Relaxed surfaces of TmRuP (Pnma)

Miller indices refer to the conventional cell with roughly a = 6.6 Å, b = 3.9 Å, c = 7.6 Å. A slab's termination, or an adsorbate's site, needn't be the most stable one. Unless it was free, the lattice is the bulk crystal's, which may come from another functional.

A (101) slab (8 P, 8 Ru and 8 Tm atoms), relaxed in RPBE:
24
Lattice="4.0573 0 0 0 10.0539 0 0 0 23.5945" pbc="T T F"
Tm 3.043 9.471 7.722
Tm 1.014 4.511 7.783
P 1.014 7.355 7.838
Ru 3.043 2.436 8.423
P 1.014 1.218 8.754
Ru 3.043 6.811 8.901
Ru 1.014 8.892 9.683
P 3.043 4.396 9.769
Ru 1.014 3.202 10.376
Tm 3.043 0.968 10.817
Tm 1.014 6.136 10.946
P 3.043 8.123 10.967
P 1.014 1.931 12.628
Tm 3.043 3.918 12.649
Tm 1.014 9.086 12.777
Ru 3.043 6.852 13.218
P 1.014 5.658 13.826
Ru 3.043 1.162 13.911
Ru 1.014 3.243 14.694
P 3.043 8.835 14.841
Ru 1.014 7.618 15.172
P 3.043 2.699 15.757
Tm 3.043 5.543 15.812
Tm 1.014 0.583 15.873

A (101) slab with N added as an adsorbate (1 N, 16 P, 16 Ru and 16 Tm atoms), relaxed in RPBE with the first 24 atoms held:
49
Lattice="8.1146 0 0 0 10.0539 0 0 0 23.5945" pbc="T T F"
Tm 1.014 4.511 6.533
Tm 5.072 4.511 6.533
Tm 3.043 9.471 6.472
Tm 7.1 9.471 6.472
P 1.014 7.355 6.588
P 5.072 7.355 6.588
Ru 3.043 2.436 7.173
Ru 7.1 2.436 7.173
P 1.014 1.218 7.504
P 5.072 1.218 7.504
Ru 3.043 6.811 7.651
Ru 7.1 6.811 7.651
Ru 1.014 8.892 8.433
Ru 5.072 8.892 8.433
P 3.043 4.396 8.519
P 7.1 4.396 8.519
Ru 1.014 3.202 9.126
Ru 5.072 3.202 9.126
Tm 3.043 0.968 9.567
Tm 7.1 0.968 9.567
Tm 1.014 6.136 9.696
Tm 5.072 6.136 9.696
P 3.043 8.123 9.717
P 7.1 8.123 9.717
P 0.973 1.923 11.398
P 5.112 1.923 11.398
Tm 3.043 3.931 11.359
Tm 7.1 3.918 11.387
Tm 1.111 9.089 11.621
Tm 4.975 9.089 11.621
Ru 7.1 6.863 11.922
Ru 3.043 6.828 12.027
Ru 3.043 1.39 12.438
Ru 7.1 1.143 12.608
P 0.99 5.6 12.577
P 5.096 5.6 12.577
Ru 0.989 3.171 13.492
Ru 5.097 3.171 13.492
P 7.1 8.897 13.522
Ru 0.883 7.535 13.949
Ru 5.203 7.535 13.949
P 3.043 8.388 13.974
P 3.043 2.603 14.513
Tm 3.043 5.449 14.547
P 7.1 2.462 14.595
Tm 7.1 5.338 14.551
Tm 1.165 0.535 14.875
Tm 4.921 0.535 14.875
N 3.043 1.337 15.673

A (101) slab with N added as an adsorbate (1 N, 16 P, 16 Ru and 16 Tm atoms), relaxed in RPBE with the first 24 atoms held:
49
Lattice="8.1146 0 0 0 10.0539 0 0 0 23.5945" pbc="T T F"
Tm 1.014 4.511 6.533
Tm 5.072 4.511 6.533
Tm 3.043 9.471 6.472
Tm 7.1 9.471 6.472
P 1.014 7.355 6.588
P 5.072 7.355 6.588
Ru 3.043 2.436 7.173
Ru 7.1 2.436 7.173
P 1.014 1.218 7.504
P 5.072 1.218 7.504
Ru 3.043 6.811 7.651
Ru 7.1 6.811 7.651
Ru 1.014 8.892 8.433
Ru 5.072 8.892 8.433
P 3.043 4.396 8.519
P 7.1 4.396 8.519
Ru 1.014 3.202 9.126
Ru 5.072 3.202 9.126
Tm 3.043 0.968 9.567
Tm 7.1 0.968 9.567
Tm 1.014 6.136 9.696
Tm 5.072 6.136 9.696
P 3.043 8.123 9.717
P 7.1 8.123 9.717
P 1.014 1.946 11.339
P 5.072 1.927 11.376
Tm 3.059 3.92 11.408
Tm 7.085 3.92 11.408
Tm 1.014 9.104 11.509
Tm 5.072 9.085 11.506
Ru 3.019 6.861 12.005
Ru 7.124 6.861 12.005
P 1.014 5.651 12.48
Ru 3.041 1.157 12.635
Ru 7.102 1.157 12.635
P 5.072 5.648 12.678
Ru 1.014 3.236 13.422
Ru 5.072 3.219 13.448
P 3.036 8.868 13.532
P 7.108 8.868 13.532
Ru 5.071 7.679 13.869
Ru 1.014 7.64 14.016
P 3.039 2.661 14.491
P 7.104 2.661 14.491
Tm 1.014 0.564 14.609
Tm 5.072 0.555 14.596
Tm 2.855 5.456 14.729
Tm 7.288 5.456 14.729
N 1.014 6.355 15.487

A (101) slab (16 P, 16 Ru and 16 Tm atoms), relaxed in RPBE with the first 24 atoms held:
48
Lattice="8.1146 0 0 0 10.0539 0 0 0 23.5945" pbc="T T F"
Tm 1.014 4.511 6.533
Tm 5.072 4.511 6.533
Tm 3.043 9.471 6.472
Tm 7.1 9.471 6.472
P 1.014 7.355 6.588
P 5.072 7.355 6.588
Ru 3.043 2.436 7.173
Ru 7.1 2.436 7.173
P 1.014 1.218 7.504
P 5.072 1.218 7.504
Ru 3.043 6.811 7.651
Ru 7.1 6.811 7.651
Ru 1.014 8.892 8.433
Ru 5.072 8.892 8.433
P 3.043 4.396 8.519
P 7.1 4.396 8.519
Ru 1.014 3.202 9.126
Ru 5.072 3.202 9.126
Tm 3.043 0.968 9.567
Tm 7.1 0.968 9.567
Tm 1.014 6.136 9.696
Tm 5.072 6.136 9.696
P 3.043 8.123 9.717
P 7.1 8.123 9.717
P 1.013 1.926 11.385
P 5.073 1.926 11.385
Tm 3.043 3.912 11.41
Tm 7.1 3.921 11.394
Tm 1.04 9.086 11.528
Tm 5.046 9.086 11.528
Ru 7.1 6.861 11.946
Ru 3.043 6.848 11.99
P 1.005 5.654 12.579
P 5.08 5.654 12.579
Ru 3.043 1.158 12.662
Ru 7.1 1.175 12.658
Ru 1.007 3.246 13.446
Ru 5.079 3.246 13.446
P 7.1 8.88 13.53
P 3.043 8.781 13.65
Ru 0.968 7.617 13.921
Ru 5.118 7.617 13.921
P 3.043 2.719 14.498
P 7.1 2.675 14.522
Tm 1.023 0.58 14.622
Tm 5.063 0.58 14.622
Tm 7.1 5.499 14.563
Tm 3.043 5.581 14.571
